Relaxed structures: I4/mmm OsAl2(001) on 6H SiC(10-10)

5 cells of OsAl2(001) on 1 of SiC(10-10), with [010] along [1-210]; the film is strained by −2.4% and −4.2% in the plane and +3.5% along its normal. The learned potential PET-MAD placed the film on the substrate, for up to three pairs of terminations. DFT then relaxed up to 6 Å on each side of the interface, with the rest of the substrate held and the rest of the film rigid, and the same atoms of each slab alone.

The interface (60 Al, 42 C, 30 Os and 42 Si atoms), relaxed in r2SCAN+rVV10:
174
Lattice="3.0743 0 0 0 15.0858 0 0 0 57.6" pbc="T T F"
C 1.539 1.813 6.904
Si 1.536 0.103 6.975
Si 0 2.552 7.547
C 0.001 14.342 7.558
Si 3.072 12.49 7.655
C 3.072 4.348 7.78
Si 1.535 5.103 8.393
C 1.536 11.892 8.526
C 1.534 6.904 8.648
Si 1.535 10.034 8.667
Si 0.001 0.03 9.44
C 0.001 1.878 9.428
Si 3.071 7.5 9.365
C 3.072 9.418 9.439
Si 1.538 2.534 10.284
C 1.538 4.403 10.309
Si 1.536 12.566 10.325
C 1.538 14.433 10.281
Si 0 5.029 11.168
C 3.074 6.921 11.213
Si 3.073 10.047 11.232
C 3.074 11.932 11.187
Si 1.537 0.019 12.084
C 1.537 1.891 12.08
Si 1.536 7.52 12.073
C 1.536 9.431 12.082
Si 0 2.519 12.966
C 0 4.405 12.966
Si 0 12.574 12.966
C 0 14.459 12.966
Si 1.537 5.031 13.853
C 1.537 6.916 13.853
Si 1.537 10.062 13.853
C 1.537 11.948 13.853
Si 0 0.004 14.741
C 0 1.895 14.741
Si 0 7.547 14.741
C 0 9.438 14.741
Si 1.537 2.519 15.628
C 1.537 4.405 15.628
Si 1.537 12.574 15.628
C 1.537 14.459 15.628
Si 0 5.031 16.516
C 0 6.916 16.516
Si 0 10.062 16.516
C 0 11.948 16.516
Si 1.537 0.004 17.403
C 1.537 1.895 17.403
Si 1.537 7.547 17.403
C 1.537 9.438 17.403
Si 0 2.519 18.291
C 0 4.405 18.291
Si 0 12.574 18.291
C 0 14.459 18.291
Si 1.537 5.031 19.178
C 1.537 6.916 19.178
Si 1.537 10.062 19.178
C 1.537 11.948 19.178
Si 0 7.55 20.038
C 0 9.437 20.042
C 0 1.882 20.084
Si 0 15.077 20.114
C 1.537 4.381 20.927
Si 1.537 2.489 20.984
Si 1.537 12.58 20.977
C 1.537 14.459 21.037
Si 0 5.016 21.771
C 0 6.897 21.788
Si 0 10.075 21.795
C 0 11.953 21.866
Si 1.537 7.524 22.644
C 1.537 9.404 22.641
C 1.537 1.868 22.794
Si 1.537 15.069 22.888
C 0 4.396 23.511
Si 0 2.535 23.687
Si 0 12.561 23.69
C 0 14.448 23.807
Si 1.537 4.951 24.377
C 1.537 6.872 24.405
Si 1.537 10.075 24.354
C 1.537 11.877 24.5
Si 0 7.434 25.323
C 0 9.369 25.254
Al 3.074 14.806 25.881
Al 1.538 2.788 26.402
Al 1.537 12.161 26.466
Al 1.537 9.01 26.734
Al 1.538 5.502 26.754
Os 0.001 1.318 27.87
Os 0.001 7.259 27.858
Os 0.001 13.362 27.979
Os 0 10.37 28.101
Os 0.001 4.214 28.218
Al 1.538 14.901 29.155
Al 1.538 2.65 29.32
Al 1.538 8.758 29.332
Al 1.538 11.947 29.31
Al 1.538 5.814 29.383
Al 0.001 10.359 30.847
Al 0.001 1.243 30.893
Al 0.001 4.256 30.859
Al 0 7.305 30.922
Al 0.001 13.399 30.851
Os 1.538 2.787 32.241
Os 1.538 5.804 32.241
Os 1.538 8.821 32.241
Os 1.538 11.838 32.241
Os 1.538 14.856 32.241
Al 0.001 1.278 33.609
Al 0.001 4.295 33.609
Al 0.001 7.313 33.609
Al 0.001 10.33 33.609
Al 0.001 13.347 33.609
Al 1.538 2.788 35.161
Al 1.538 5.805 35.161
Al 1.538 8.822 35.161
Al 1.538 11.839 35.161
Al 1.538 14.856 35.161
Os 0 1.278 36.529
Os 0 4.296 36.529
Os 0 7.313 36.529
Os 0 10.33 36.529
Os 0 13.347 36.529
Al 1.538 2.787 37.897
Al 1.538 5.804 37.897
Al 1.538 8.821 37.897
Al 1.538 11.838 37.897
Al 1.538 14.856 37.897
Al 0.001 1.279 39.449
Al 0.001 4.296 39.449
Al 0.001 7.313 39.449
Al 0.001 10.331 39.449
Al 0.001 13.348 39.449
Os 1.538 2.787 40.816
Os 1.538 5.804 40.816
Os 1.538 8.821 40.816
Os 1.538 11.838 40.816
Os 1.538 14.856 40.816
Al 0.001 1.278 42.185
Al 0.001 4.295 42.185
Al 0.001 7.313 42.185
Al 0.001 10.33 42.185
Al 0.001 13.347 42.185
Al 1.538 2.788 43.736
Al 1.538 5.805 43.736
Al 1.538 8.822 43.736
Al 1.538 11.839 43.736
Al 1.538 14.856 43.736
Os 0 1.278 45.104
Os 0 4.296 45.104
Os 0 7.313 45.104
Os 0 10.33 45.104
Os 0 13.347 45.104
Al 1.539 2.788 46.443
Al 1.539 5.805 46.443
Al 1.539 8.822 46.443
Al 1.539 11.839 46.443
Al 1.539 14.857 46.443
Al 0.006 1.281 48.013
Al 0.006 4.298 48.013
Al 0.006 7.315 48.013
Al 0.006 10.332 48.013
Al 0.006 13.349 48.013
Os 1.545 2.79 49.35
Os 1.545 5.807 49.35
Os 1.545 8.824 49.35
Os 1.545 11.841 49.35
Os 1.545 14.858 49.35
Al 0.009 1.282 50.729
Al 0.009 4.3 50.729
Al 0.009 7.317 50.729
Al 0.009 10.334 50.729
Al 0.009 13.351 50.729

The strained slab of I4/mmm OsAl2(001) alone (60 Al and 30 Os atoms), relaxed in r2SCAN+rVV10:
90
Lattice="3.0743 0 0 0 15.0858 0 0 0 38.4" pbc="T T F"
Al 1.54 2.8 7.147
Al 1.54 5.818 7.147
Al 1.54 8.835 7.147
Al 1.54 11.851 7.147
Al 1.54 14.869 7.147
Os 0.003 1.292 8.539
Os 0.003 4.309 8.538
Os 0.002 7.326 8.538
Os 0.002 10.343 8.54
Os 0.002 13.36 8.538
Al 1.539 2.8 9.862
Al 1.539 5.817 9.862
Al 1.539 8.834 9.862
Al 1.539 11.852 9.862
Al 1.539 14.869 9.862
Al 3.074 1.291 11.406
Al 3.074 4.308 11.406
Al 3.074 7.325 11.406
Al 3.074 10.343 11.406
Al 3.074 13.36 11.406
Os 1.536 2.8 12.767
Os 1.536 5.817 12.767
Os 1.536 8.834 12.767
Os 1.536 11.851 12.767
Os 1.536 14.868 12.767
Al 3.073 1.291 14.136
Al 3.073 4.308 14.136
Al 3.073 7.325 14.136
Al 3.073 10.342 14.136
Al 3.073 13.359 14.136
Al 1.536 2.8 15.687
Al 1.536 5.817 15.687
Al 1.536 8.834 15.687
Al 1.536 11.851 15.687
Al 1.536 14.869 15.687
Os 3.073 1.291 17.055
Os 3.073 4.308 17.055
Os 3.073 7.325 17.055
Os 3.073 10.342 17.055
Os 3.073 13.36 17.055
Al 1.536 2.799 18.423
Al 1.536 5.816 18.423
Al 1.536 8.834 18.423
Al 1.536 11.851 18.423
Al 1.536 14.868 18.423
Al 3.073 1.291 19.975
Al 3.073 4.309 19.975
Al 3.073 7.326 19.975
Al 3.073 10.343 19.975
Al 3.073 13.36 19.975
Os 1.536 2.8 21.342
Os 1.536 5.817 21.342
Os 1.536 8.834 21.342
Os 1.536 11.851 21.342
Os 1.536 14.868 21.342
Al 3.073 1.291 22.711
Al 3.073 4.308 22.711
Al 3.073 7.325 22.711
Al 3.073 10.342 22.711
Al 3.073 13.359 22.711
Al 1.536 2.8 24.262
Al 1.536 5.817 24.262
Al 1.536 8.834 24.262
Al 1.536 11.851 24.262
Al 1.536 14.869 24.262
Os 3.073 1.291 25.63
Os 3.073 4.308 25.63
Os 3.073 7.325 25.63
Os 3.073 10.342 25.63
Os 3.073 13.36 25.63
Al 1.538 2.8 26.969
Al 1.538 5.818 26.969
Al 1.538 8.835 26.969
Al 1.538 11.852 26.969
Al 1.538 14.869 26.969
Al 0.004 1.293 28.539
Al 0.004 4.31 28.539
Al 0.004 7.327 28.539
Al 0.004 10.345 28.539
Al 0.004 13.362 28.539
Os 1.543 2.802 29.876
Os 1.543 5.819 29.876
Os 1.543 8.836 29.876
Os 1.543 11.854 29.876
Os 1.543 14.871 29.876
Al 0.007 1.295 31.255
Al 0.007 4.312 31.255
Al 0.007 7.329 31.255
Al 0.007 10.346 31.255
Al 0.007 13.364 31.255

The interface (60 Al, 42 C, 30 Os and 42 Si atoms), relaxed in r2SCAN+rVV10:
174
Lattice="3.0743 0 0 0 15.0858 0 0 0 57.6" pbc="T T F"
Si 1.538 5.045 7.164
C 1.537 11.921 7.187
C 1.533 6.829 7.304
Si 1.532 10.199 7.433
Si 3.07 7.479 7.986
C 3.07 9.378 8.02
C 0.001 1.846 8.199
Si 3.073 0.132 8.325
Si 1.537 2.516 8.898
Si 1.536 12.536 8.896
C 1.537 14.413 8.926
C 1.538 4.379 8.967
Si 0.001 5.031 9.832
C 3.073 6.912 9.844
C 3.074 11.944 9.837
Si 3.073 10.065 9.859
C 1.537 1.903 10.746
Si 1.535 7.527 10.714
C 1.536 9.428 10.717
Si 1.537 0.032 10.756
Si 3.074 2.523 11.609
C 0.001 4.409 11.616
Si 3.074 12.567 11.607
C 3.074 14.45 11.606
Si 1.537 5.031 12.499
C 1.537 6.916 12.499
Si 1.537 10.062 12.499
C 1.537 11.948 12.499
Si 0 0.004 13.386
C 0 1.895 13.386
Si 0 7.547 13.386
C 0 9.438 13.386
Si 1.537 2.519 14.274
C 1.537 4.405 14.274
Si 1.537 12.574 14.274
C 1.537 14.459 14.274
Si 0 5.031 15.161
C 0 6.916 15.161
Si 0 10.062 15.161
C 0 11.948 15.161
Si 1.537 0.004 16.049
C 1.537 1.895 16.049
Si 1.537 7.547 16.049
C 1.537 9.438 16.049
Si 0 2.519 16.936
C 0 4.405 16.936
Si 0 12.574 16.936
C 0 14.459 16.936
Si 1.537 5.031 17.824
C 1.537 6.916 17.824
Si 1.537 10.062 17.824
C 1.537 11.948 17.824
Si 0 0.004 18.711
C 0 1.895 18.711
Si 0 7.547 18.711
C 0 9.438 18.711
Si 1.537 2.519 19.599
C 1.537 4.405 19.599
Si 1.537 12.574 19.599
C 1.537 14.459 19.599
Si 0 5.033 20.483
C 0 6.915 20.469
Si 0 10.057 20.484
C 0 11.953 20.478
Si 1.537 7.558 21.347
Si 1.537 0.003 21.378
C 1.537 1.891 21.425
C 1.537 9.444 21.363
Si 0 12.544 22.244
Si 0 2.554 22.297
C 0 4.422 22.263
C 0 14.438 22.278
Si 1.537 5.104 23.144
C 1.537 6.97 23.096
C 1.537 11.909 23.089
Si 1.537 10.02 23.163
Si 0 7.581 24.021
Si 0 15.055 24.029
C 0 9.508 24.066
C 0 1.852 24.179
C 1.537 4.504 24.845
Si 1.537 12.354 24.871
Si 1.537 2.74 24.961
C 1.537 14.413 24.992
Al 0 4.625 26.103
Al 0 9.986 26.072
Al 0 13.414 26.338
Al 0 1.268 26.373
Al 0 7.309 26.393
Os 1.537 11.775 27.446
Os 1.537 2.712 27.635
Os 1.537 14.8 27.719
Os 1.537 8.781 27.805
Os 1.537 5.787 27.881
Al 0 10.336 28.948
Al 0 1.297 29.047
Al 0 4.205 28.992
Al 0 13.175 28.966
Al 0 7.313 29.116
Al 1.537 14.794 30.545
Al 1.537 2.766 30.599
Al 1.537 5.748 30.564
Al 1.537 8.81 30.564
Al 1.537 11.766 30.607
Os 0 1.234 31.938
Os 0 4.251 31.938
Os 0 7.268 31.938
Os 0 10.286 31.938
Os 0 13.303 31.938
Al 1.537 2.743 33.307
Al 1.537 5.76 33.307
Al 1.537 8.777 33.307
Al 1.537 11.794 33.307
Al 1.537 14.811 33.307
Al 0 1.235 34.859
Al 0 4.252 34.859
Al 0 7.269 34.859
Al 0 10.286 34.859
Al 0 13.303 34.859
Os 1.537 2.743 36.226
Os 1.537 5.76 36.226
Os 1.537 8.777 36.226
Os 1.537 11.794 36.226
Os 1.537 14.811 36.226
Al 0 1.234 37.594
Al 0 4.251 37.594
Al 0 7.268 37.594
Al 0 10.286 37.594
Al 0 13.303 37.594
Al 1.537 2.743 39.146
Al 1.537 5.76 39.146
Al 1.537 8.777 39.146
Al 1.537 11.795 39.146
Al 1.537 14.812 39.146
Os 0 1.234 40.514
Os 0 4.251 40.514
Os 0 7.268 40.514
Os 0 10.286 40.514
Os 0 13.303 40.514
Al 1.537 2.743 41.882
Al 1.537 5.76 41.882
Al 1.537 8.777 41.882
Al 1.537 11.794 41.882
Al 1.537 14.811 41.882
Al 0 1.235 43.434
Al 0 4.252 43.434
Al 0 7.269 43.434
Al 0 10.286 43.434
Al 0 13.303 43.434
Os 1.537 2.743 44.801
Os 1.537 5.76 44.801
Os 1.537 8.777 44.801
Os 1.537 11.794 44.801
Os 1.537 14.811 44.801
Al 0.002 1.235 46.14
Al 0.002 4.252 46.14
Al 0.002 7.269 46.14
Al 0.002 10.287 46.14
Al 0.002 13.304 46.14
Al 1.542 2.745 47.711
Al 1.542 5.762 47.711
Al 1.542 8.779 47.711
Al 1.542 11.796 47.711
Al 1.542 14.813 47.711
Os 0.007 1.237 49.047
Os 0.007 4.254 49.047
Os 0.007 7.271 49.047
Os 0.007 10.288 49.047
Os 0.007 13.305 49.047
Al 1.545 2.747 50.426
Al 1.545 5.764 50.426
Al 1.545 8.781 50.426
Al 1.545 11.798 50.426
Al 1.545 14.815 50.426

The interface (60 Al, 42 C, 30 Os and 42 Si atoms), relaxed in r2SCAN+rVV10:
174
Lattice="3.0743 0 0 0 15.0858 0 0 0 57.6" pbc="T T F"
Si 3.066 12.787 6.667
C 1.531 11.799 7.242
Si 1.53 9.98 7.488
C 1.536 5.955 7.989
C 3.067 9.108 7.961
Si 0.001 0.016 8.196
C 3.073 1.814 8.195
Si 3.071 7.008 8.217
Si 1.535 2.582 8.799
C 1.535 4.7 8.911
C 1.538 14.396 9.023
Si 1.537 12.525 9.082
C 0 11.881 9.922
Si 3.073 5.052 9.997
Si 3.074 9.995 9.958
C 0.001 6.914 10.074
C 1.538 1.963 10.75
Si 1.538 0.061 10.795
C 1.537 9.413 10.811
Si 1.537 7.526 10.871
Si 0 2.513 11.676
C 0 4.388 11.731
Si 0 12.585 11.722
C 0.001 14.475 11.685
Si 1.537 5.031 12.605
C 1.537 6.916 12.605
Si 1.537 10.062 12.605
C 1.537 11.948 12.605
Si 0 0.004 13.493
C 0 1.895 13.493
Si 0 7.547 13.493
C 0 9.438 13.493
Si 1.537 2.519 14.38
C 1.537 4.405 14.38
Si 1.537 12.574 14.38
C 1.537 14.459 14.38
Si 0 5.031 15.268
C 0 6.916 15.268
Si 0 10.062 15.268
C 0 11.948 15.268
Si 1.537 0.004 16.155
C 1.537 1.895 16.155
Si 1.537 7.547 16.155
C 1.537 9.438 16.155
Si 0 2.519 17.043
C 0 4.405 17.043
Si 0 12.574 17.043
C 0 14.459 17.043
Si 1.537 5.031 17.93
C 1.537 6.916 17.93
Si 1.537 10.062 17.93
C 1.537 11.948 17.93
Si 0 0.004 18.817
C 0 1.895 18.817
Si 0 7.547 18.817
C 0 9.438 18.817
Si 1.537 2.519 19.705
C 1.537 4.405 19.705
Si 1.537 12.574 19.705
C 1.537 14.459 19.705
Si 3.07 5.051 20.556
C 0.016 6.923 20.573
Si 0.032 10.087 20.638
C 0.008 11.964 20.607
C 1.502 1.869 21.446
Si 1.558 7.577 21.447
C 1.583 9.442 21.539
Si 1.506 15.042 21.514
Si 3.035 2.51 22.276
C 3.038 4.393 22.311
C 3.038 14.438 22.43
Si 0.015 12.528 22.485
Si 1.496 5.037 23.148
C 1.566 6.899 23.189
C 1.559 11.875 23.265
Si 1.633 10.05 23.413
C 2.989 1.925 24.031
Si 0.048 7.499 24.118
Si 2.953 15.073 24.222
C 0.127 9.368 24.329
Si 1.458 2.531 24.823
C 1.397 4.484 24.973
C 1.4 14.697 25.196
Si 2.902 5.496 25.637
Al 0.674 9.977 26.271
Al 1.244 13.124 26.465
Al 1.263 0.881 26.847
Al 1.223 7.233 26.862
Al 1.277 3.824 26.968
Os 2.7 11.575 27.886
Os 2.794 5.511 28.144
Os 2.712 8.582 28.281
Os 2.779 2.437 28.354
Os 2.754 14.537 28.363
Al 1.181 10.174 29.352
Al 1.195 12.92 29.382
Al 1.203 7.035 29.533
Al 1.223 0.943 29.619
Al 1.232 4.028 29.589
Al 2.738 8.588 31.024
Al 2.748 14.492 31.05
Al 2.755 2.488 31.095
Al 2.75 5.534 31.103
Al 2.734 11.541 31.102
Os 1.208 0.986 32.445
Os 1.208 4.003 32.445
Os 1.208 7.021 32.445
Os 1.208 10.038 32.445
Os 1.208 13.055 32.445
Al 2.745 2.495 33.813
Al 2.745 5.512 33.813
Al 2.745 8.529 33.813
Al 2.745 11.546 33.813
Al 2.745 14.563 33.813
Al 1.208 0.987 35.365
Al 1.208 4.004 35.365
Al 1.208 7.021 35.365
Al 1.208 10.038 35.365
Al 1.208 13.055 35.365
Os 2.745 2.495 36.732
Os 2.745 5.512 36.732
Os 2.745 8.529 36.732
Os 2.745 11.546 36.732
Os 2.745 14.563 36.732
Al 1.208 0.986 38.101
Al 1.208 4.003 38.101
Al 1.208 7.02 38.101
Al 1.208 10.037 38.101
Al 1.208 13.055 38.101
Al 2.745 2.495 39.652
Al 2.745 5.512 39.652
Al 2.745 8.53 39.652
Al 2.745 11.547 39.652
Al 2.745 14.564 39.652
Os 1.208 0.986 41.02
Os 1.208 4.003 41.02
Os 1.208 7.021 41.02
Os 1.208 10.038 41.02
Os 1.208 13.055 41.02
Al 2.745 2.495 42.388
Al 2.745 5.512 42.388
Al 2.745 8.529 42.388
Al 2.745 11.546 42.388
Al 2.745 14.563 42.388
Al 1.208 0.987 43.94
Al 1.208 4.004 43.94
Al 1.208 7.021 43.94
Al 1.208 10.038 43.94
Al 1.208 13.055 43.94
Os 2.745 2.495 45.307
Os 2.745 5.512 45.307
Os 2.745 8.529 45.307
Os 2.745 11.546 45.307
Os 2.745 14.563 45.307
Al 1.21 0.987 46.646
Al 1.21 4.004 46.646
Al 1.21 7.021 46.646
Al 1.21 10.039 46.646
Al 1.21 13.056 46.646
Al 2.75 2.497 48.217
Al 2.75 5.514 48.217
Al 2.75 8.531 48.217
Al 2.75 11.548 48.217
Al 2.75 14.566 48.217
Os 1.215 0.989 49.554
Os 1.215 4.006 49.554
Os 1.215 7.023 49.554
Os 1.215 10.04 49.554
Os 1.215 13.057 49.554
Al 2.753 2.499 50.933
Al 2.753 5.516 50.933
Al 2.753 8.533 50.933
Al 2.753 11.55 50.933
Al 2.753 14.567 50.933
